Relaxed structures: Fm-3m Pt(100) on Pnma Sb2S3(101)

8 cells of Pt(100) on 1 of Sb2S3(101), with [001] along [010]; the film is strained by +1.8% and −2.5% in the plane and +0.8% along its normal. The learned potential PET-MAD placed the film on the substrate, for up to three pairs of terminations. DFT then relaxed up to 6 Å on each side of the interface, with the rest of the substrate held and the rest of the film rigid, and the same atoms of each slab alone.

The interface (Pt48S36Sb24), relaxed in r2SCAN+rVV10:
108
Lattice="3.8389 0 0 0 16.0262 0 0 0 50.4" pbc="T T F"
S 2.878 14.323 7.549
S 0.963 11.507 8.869
Sb 0.959 13.998 9.126
S 0.954 8.05 9.267
Sb 2.872 6.458 9.62
S 0.957 4.126 10.637
Sb 2.887 10.725 10.56
Sb 2.879 2.115 11.12
S 2.88 12.975 11.52
S 0.958 0.448 11.904
S 2.874 6.793 12.08
S 0.963 10.221 12.645
Sb 0.95 5.087 12.899
S 2.881 3.066 13.377
Sb 0.956 12.537 13.479
Sb 0.96 0.814 14.415
S 2.879 15.173 14.554
Sb 2.879 9.296 14.875
S 2.879 11.801 15.2
S 2.879 6.206 15.527
S 0.96 9.19 16.544
S 0.96 3.594 16.871
Sb 0.96 6.1 17.197
S 0.96 0.222 17.517
Sb 2.879 14.581 17.656
Sb 2.879 2.832 18.58
S 0.96 12.333 18.663
Sb 2.879 10.304 19.132
S 2.879 5.137 19.465
S 0.96 8.61 19.928
S 2.879 14.956 20.155
S 0.96 2.402 20.618
Sb 0.96 13.263 20.951
S 2.879 11.233 21.42
Sb 0.96 4.708 21.503
Sb 0.96 8.985 22.427
S 2.879 7.317 22.566
Sb 2.879 1.44 22.886
S 2.879 3.946 23.212
S 2.879 14.377 23.539
S 0.96 1.334 24.556
S 0.96 11.765 24.883
Sb 0.96 14.271 25.209
S 0.96 8.393 25.529
Sb 2.879 6.726 25.668
S 0.913 4.446 26.595
Sb 2.975 10.97 26.621
Sb 2.818 2.175 27.189
S 2.946 13.334 27.517
S 0.912 0.609 27.984
S 2.796 7.122 28.176
S 0.967 10.62 28.575
Sb 0.821 5.384 28.817
S 2.816 3.316 29.419
Sb 0.854 12.895 29.475
Sb 0.767 1.573 30.781
S 2.956 11.774 31.115
Sb 0.298 8.747 31.177
S 3.164 15.499 31.165
S 2.232 5.894 31.628
Pt 2.104 0.583 32.939
Pt 0.287 6.627 32.867
Pt 0.3 10.718 32.923
Pt 2.209 8.717 33.005
Pt 2.14 12.723 32.997
Pt 0.285 14.583 33.017
Pt 0.188 2.511 33.104
Pt 2.14 4.293 33.135
Pt 2.175 6.622 34.949
Pt 0.252 8.626 35.021
Pt 2.157 10.622 35.024
Pt 0.261 12.611 35.023
Pt 2.156 14.596 35.04
Pt 0.248 0.535 35.066
Pt 2.154 2.527 35.092
Pt 0.238 4.606 35.073
Pt 2.165 0.552 37.044
Pt 0.24 2.571 37.036
Pt 2.158 4.607 37.009
Pt 0.248 6.617 36.991
Pt 2.165 8.591 37.013
Pt 0.242 10.588 37.011
Pt 2.167 12.585 37.013
Pt 0.247 14.585 37.023
Pt 0.245 0.568 38.981
Pt 2.164 2.571 38.981
Pt 0.245 4.574 38.981
Pt 2.164 6.578 38.981
Pt 0.245 8.581 38.981
Pt 2.164 10.584 38.981
Pt 0.245 12.588 38.981
Pt 2.164 14.591 38.981
Pt 2.166 0.565 40.956
Pt 0.246 2.569 40.956
Pt 2.166 4.572 40.956
Pt 0.246 6.575 40.956
Pt 2.166 8.579 40.956
Pt 0.246 10.582 40.956
Pt 2.166 12.585 40.956
Pt 0.246 14.588 40.956
Pt 0.247 0.565 42.882
Pt 2.166 2.568 42.882
Pt 0.247 4.572 42.882
Pt 2.166 6.575 42.882
Pt 0.247 8.578 42.882
Pt 2.166 10.581 42.882
Pt 0.247 12.585 42.882
Pt 2.166 14.588 42.882

The strained slab of Fm-3m Pt(100) alone (Pt48), relaxed in r2SCAN+rVV10:
48
Lattice="3.8389 0 0 0 16.0262 0 0 0 23.04" pbc="T T F"
Pt 2.153 0.559 6.654
Pt 0.234 2.562 6.654
Pt 2.153 4.566 6.654
Pt 0.234 6.569 6.654
Pt 2.153 8.572 6.654
Pt 0.234 10.575 6.654
Pt 2.153 12.579 6.654
Pt 0.233 14.582 6.654
Pt 0.234 0.558 8.575
Pt 2.153 2.562 8.575
Pt 0.234 4.565 8.574
Pt 2.153 6.568 8.575
Pt 0.234 8.572 8.575
Pt 2.153 10.575 8.574
Pt 0.234 12.578 8.574
Pt 2.153 14.581 8.574
Pt 2.153 0.557 10.533
Pt 0.233 2.561 10.533
Pt 2.153 4.564 10.533
Pt 0.233 6.567 10.533
Pt 2.153 8.57 10.533
Pt 0.233 10.574 10.533
Pt 2.153 12.577 10.533
Pt 0.233 14.58 10.533
Pt 0.233 0.556 12.504
Pt 2.153 2.56 12.504
Pt 0.233 4.563 12.504
Pt 2.153 6.566 12.504
Pt 0.233 8.569 12.504
Pt 2.153 10.573 12.504
Pt 0.233 12.576 12.504
Pt 2.153 14.579 12.504
Pt 2.154 0.554 14.478
Pt 0.235 2.557 14.478
Pt 2.154 4.56 14.478
Pt 0.235 6.564 14.478
Pt 2.154 8.567 14.478
Pt 0.235 10.57 14.478
Pt 2.154 12.573 14.478
Pt 0.235 14.577 14.478
Pt 0.235 0.553 16.404
Pt 2.154 2.557 16.404
Pt 0.235 4.56 16.404
Pt 2.154 6.563 16.404
Pt 0.235 8.566 16.404
Pt 2.154 10.57 16.404
Pt 0.235 12.573 16.404
Pt 2.154 14.576 16.404
